Relaxed structures: P63/mmc InGaO3(0001) on P63/mmc LiNbO2(0001)

6 cells of InGaO3(0001) on 8 of LiNbO2(0001), with [01-10] along [11-20]; the film is strained by +0.7% and +0.7% in the plane and −0.5% along its normal. The learned potential PET-MAD placed the film on the substrate, for up to three pairs of terminations. DFT then relaxed up to 6 Å on each side of the interface, with the rest of the substrate held and the rest of the film rigid, and the same atoms of each slab alone.

The interface (18 Ga, 18 In, 32 Li, 32 Nb and 118 O atoms), relaxed in r2SCAN+rVV10:
218
Lattice="-5.7923 0 0 0 -10.0325 0 0 0 56" pbc="T T F"
Li -5.748 -10.01 7.608
Li -1.404 -7.502 7.608
Li -2.852 -4.994 7.608
Li -4.3 -2.486 7.608
O -1.418 -9.181 8.442
O -2.866 -6.673 8.442
O -4.314 -4.165 8.442
O -5.763 -1.656 8.442
O -4.363 -9.209 8.515
O -0.019 -6.701 8.515
O -1.467 -4.193 8.515
O -2.915 -1.685 8.515
Nb -5.779 -8.356 9.828
Nb -2.906 -8.367 9.766
Nb -4.354 -5.859 9.766
Nb -1.435 -5.847 9.828
Nb -0.01 -3.351 9.766
Nb -2.883 -3.339 9.828
Nb -4.331 -0.831 9.828
Nb -1.458 -0.843 9.766
O -4.328 -9.188 11.14
O -1.46 -9.203 11.105
O -5.776 -6.68 11.14
O -2.908 -6.695 11.105
O -4.356 -4.187 11.105
O -1.431 -4.172 11.14
O -2.88 -1.664 11.14
O -0.012 -1.679 11.105
Li -2.884 -10.027 12.373
Li -4.332 -7.519 12.373
Li -1.448 -7.53 12.379
Li -5.78 -5.011 12.373
Li -2.896 -5.022 12.379
Li -4.344 -2.514 12.379
Li -1.435 -2.503 12.373
Li 0 -0.006 12.379
O -2.896 -8.361 13.643
O 0 -8.361 13.643
O -4.344 -5.852 13.643
O -1.448 -5.852 13.643
O -2.896 -3.344 13.643
O 0 -3.344 13.643
O -4.344 -0.836 13.643
O -1.448 -0.836 13.643
Nb -4.344 -9.197 14.967
Nb -1.448 -9.197 14.967
Nb -2.896 -6.688 14.967
Nb 0 -6.688 14.967
Nb -4.344 -4.18 14.967
Nb -1.448 -4.18 14.967
Nb -2.896 -1.672 14.967
Nb 0 -1.672 14.967
O -2.896 -8.361 16.291
O 0 -8.361 16.291
O -4.344 -5.852 16.291
O -1.448 -5.852 16.291
O -2.896 -3.344 16.291
O 0 -3.344 16.291
O -4.344 -0.836 16.291
O -1.448 -0.836 16.291
Li -4.344 -7.524 17.558
Li -1.448 -7.524 17.558
Li -2.896 -5.016 17.558
Li 0 -5.016 17.558
Li -4.344 -2.508 17.558
Li -1.448 -2.508 17.558
Li -2.896 0 17.558
Li 0 0 17.558
O -4.344 -9.197 18.826
O -1.448 -9.197 18.826
O -2.896 -6.688 18.826
O 0 -6.688 18.826
O -4.344 -4.18 18.826
O -1.448 -4.18 18.826
O -2.896 -1.672 18.826
O 0 -1.672 18.826
Nb -2.896 -8.361 20.15
Nb 0 -8.361 20.15
Nb -4.344 -5.852 20.15
Nb -1.448 -5.852 20.15
Nb -2.896 -3.344 20.15
Nb 0 -3.344 20.15
Nb -4.344 -0.836 20.15
Nb -1.448 -0.836 20.15
O -4.344 -9.197 21.474
O -1.448 -9.197 21.474
O -2.896 -6.688 21.474
O 0 -6.688 21.474
O -4.344 -4.18 21.474
O -1.448 -4.18 21.474
O -2.896 -1.672 21.474
O 0 -1.672 21.474
Li -4.343 -7.535 22.747
Li -5.786 -5.012 22.748
Li -1.449 -7.53 22.75
Li -2.901 -5.012 22.755
Li -4.348 -2.508 22.769
Li -1.444 -2.495 22.767
Li -2.896 0.001 22.771
Li 0 -0.004 22.77
O -2.898 -8.379 24.012
O 0 -8.368 24.013
O -1.451 -5.855 23.987
O -4.338 -5.839 24.002
O -5.784 -3.325 24.025
O -2.904 -3.342 24.019
O -4.348 -0.829 24.038
O -1.442 -0.838 24.04
Nb -5.784 -6.68 25.299
Nb -2.901 -6.708 25.308
Nb -1.44 -4.186 25.309
Nb -2.904 -1.679 25.347
Nb -4.353 -9.182 25.356
Nb -1.441 -9.194 25.353
Nb -4.35 -4.172 25.358
Nb -5.781 -1.657 25.374
O -2.886 -8.361 26.604
O -0.022 -8.296 26.604
O -4.337 -5.864 26.607
O -1.458 -5.861 26.585
O -2.86 -3.383 26.613
O -0.031 -3.345 26.595
O -4.305 -0.807 26.615
O -1.484 -0.862 26.654
Li -1.421 -2.624 27.722
Li -2.864 -9.896 27.775
Li -2.913 -5.479 27.812
Li -0.63 -6.914 27.914
O -1.909 -6.252 29.409
O -2.09 -9.632 29.498
O -1.857 -2.908 29.517
Ga -1.954 -7.969 30.336
Ga -1.787 -4.59 30.365
Ga -1.873 -1.248 30.365
O -0.601 -7.263 31.577
O -0.557 -0.514 31.635
O -0.496 -3.876 31.655
O -3.157 -8.409 31.78
O -3.067 -5.077 31.755
O -3.108 -1.745 31.791
In -5.177 -8.596 32.681
In -5.149 -1.9 32.698
In -5.124 -5.233 32.753
In -2.274 -6.854 33.036
In -2.265 -3.507 33.049
In -2.287 -0.166 33.061
O -4.285 -6.875 33.822
O -4.266 -3.52 33.833
O -4.292 -0.178 33.823
O -1.259 -8.57 33.919
O -1.251 -5.234 33.923
O -1.246 -1.883 33.922
O -5.18 -8.558 35.851
Ga -1.319 -8.557 35.852
Ga -4.215 -6.885 35.852
O -2.284 -6.886 35.851
O -5.18 -5.213 35.851
Ga -1.319 -5.213 35.852
Ga -4.215 -3.541 35.852
O -2.284 -3.541 35.851
O -5.18 -1.869 35.851
Ga -1.319 -1.869 35.852
Ga -4.215 -0.197 35.852
O -2.284 -0.197 35.851
O -1.321 -8.559 37.803
O -4.218 -6.887 37.803
O -1.321 -5.215 37.803
O -4.218 -3.543 37.803
O -1.321 -1.871 37.803
O -4.218 -0.199 37.803
In -5.184 -8.559 38.842
In -2.287 -6.887 38.842
In -5.184 -5.215 38.842
In -2.287 -3.543 38.842
In -5.184 -1.871 38.842
In -2.287 -0.199 38.842
O -3.253 -8.559 39.884
O -0.356 -6.887 39.884
O -3.253 -5.215 39.884
O -0.356 -3.543 39.884
O -3.253 -1.871 39.884
O -0.356 -0.199 39.884
O -5.184 -8.559 41.833
Ga -3.252 -8.559 41.834
O -2.287 -6.887 41.833
Ga -0.356 -6.887 41.834
O -5.184 -5.215 41.833
Ga -3.252 -5.215 41.834
O -2.287 -3.543 41.833
Ga -0.356 -3.542 41.834
O -5.184 -1.871 41.833
Ga -3.252 -1.87 41.834
O -2.287 -0.199 41.833
Ga -0.356 -0.198 41.834
O -0.337 -6.889 43.746
O -0.337 -3.545 43.746
O -0.337 -0.201 43.746
O -3.274 -8.561 43.819
O -3.274 -5.217 43.819
O -3.274 -1.873 43.819
In -5.221 -8.562 44.745
In -5.221 -5.217 44.745
In -5.221 -1.873 44.745
In -2.237 -6.888 44.887
In -2.237 -3.544 44.887
In -2.237 -0.2 44.887
O -1.278 -8.56 45.832
O -1.278 -5.216 45.832
O -1.278 -1.872 45.832
O -4.264 -6.891 45.93
O -4.264 -3.546 45.93
O -4.264 -0.202 45.93
Ga -4.602 -6.892 47.718
Ga -4.602 -3.547 47.718
Ga -4.602 -0.203 47.718
O -4.669 -8.564 48.407
O -4.669 -5.22 48.407
O -4.669 -1.875 48.407

The strained slab of P63/mmc InGaO3(0001) alone (18 Ga, 18 In and 54 O atoms), relaxed in r2SCAN+rVV10:
90
Lattice="-5.7923 0 0 0 -10.0325 0 0 0 33.6" pbc="T T F"
O -2.758 -6.876 7.26
O -2.758 -3.532 7.26
O -2.758 -0.188 7.26
Ga -2.821 -8.548 7.944
Ga -2.821 -5.204 7.944
Ga -2.821 -1.859 7.944
O -3.207 -8.547 9.717
O -3.207 -5.203 9.717
O -3.207 -1.859 9.717
O -0.407 -6.875 9.802
O -0.406 -3.531 9.802
O -0.407 -0.186 9.802
In -5.236 -8.547 10.752
In -5.236 -5.203 10.752
In -5.236 -1.859 10.752
In -2.252 -6.875 10.907
In -2.252 -3.531 10.907
In -2.252 -0.187 10.907
O -4.202 -6.875 11.824
O -4.202 -3.531 11.824
O -4.202 -0.186 11.824
O -1.338 -8.547 11.899
O -1.338 -5.203 11.899
O -1.338 -1.859 11.899
O -5.18 -8.546 13.81
Ga -1.318 -8.546 13.81
Ga -4.214 -6.873 13.81
O -2.283 -6.874 13.81
O -5.18 -5.202 13.81
Ga -1.318 -5.201 13.81
Ga -4.214 -3.529 13.81
O -2.283 -3.53 13.81
O -5.18 -1.857 13.81
Ga -1.318 -1.857 13.81
Ga -4.214 -0.185 13.81
O -2.283 -0.185 13.81
O -1.321 -8.547 15.761
O -4.217 -6.875 15.761
O -1.321 -5.203 15.761
O -4.217 -3.531 15.761
O -1.321 -1.859 15.761
O -4.217 -0.187 15.761
In -5.183 -8.547 16.8
In -2.287 -6.875 16.8
In -5.183 -5.203 16.8
In -2.287 -3.531 16.8
In -5.183 -1.859 16.8
In -2.287 -0.187 16.8
O -3.252 -8.547 17.842
O -0.356 -6.875 17.842
O -3.252 -5.203 17.842
O -0.356 -3.531 17.842
O -3.252 -1.859 17.842
O -0.356 -0.187 17.842
O -5.183 -8.547 19.791
Ga -3.252 -8.547 19.792
O -2.287 -6.875 19.791
Ga -0.355 -6.875 19.792
O -5.183 -5.203 19.791
Ga -3.252 -5.203 19.792
O -2.287 -3.531 19.791
Ga -0.355 -3.531 19.792
O -5.183 -1.859 19.791
Ga -3.252 -1.859 19.792
O -2.287 -0.187 19.791
Ga -0.355 -0.186 19.792
O -0.337 -6.877 21.704
O -0.337 -3.533 21.704
O -0.337 -0.189 21.704
O -3.273 -8.549 21.777
O -3.273 -5.205 21.777
O -3.273 -1.861 21.777
In -5.221 -8.55 22.703
In -5.221 -5.206 22.703
In -5.221 -1.861 22.703
In -2.236 -6.876 22.845
In -2.236 -3.532 22.845
In -2.236 -0.188 22.845
O -1.278 -8.548 23.79
O -1.278 -5.204 23.79
O -1.278 -1.86 23.79
O -4.264 -6.879 23.889
O -4.264 -3.535 23.889
O -4.264 -0.19 23.889
Ga -4.602 -6.88 25.676
Ga -4.602 -3.535 25.676
Ga -4.602 -0.191 25.676
O -4.669 -8.552 26.366
O -4.669 -5.208 26.366
O -4.669 -1.864 26.366
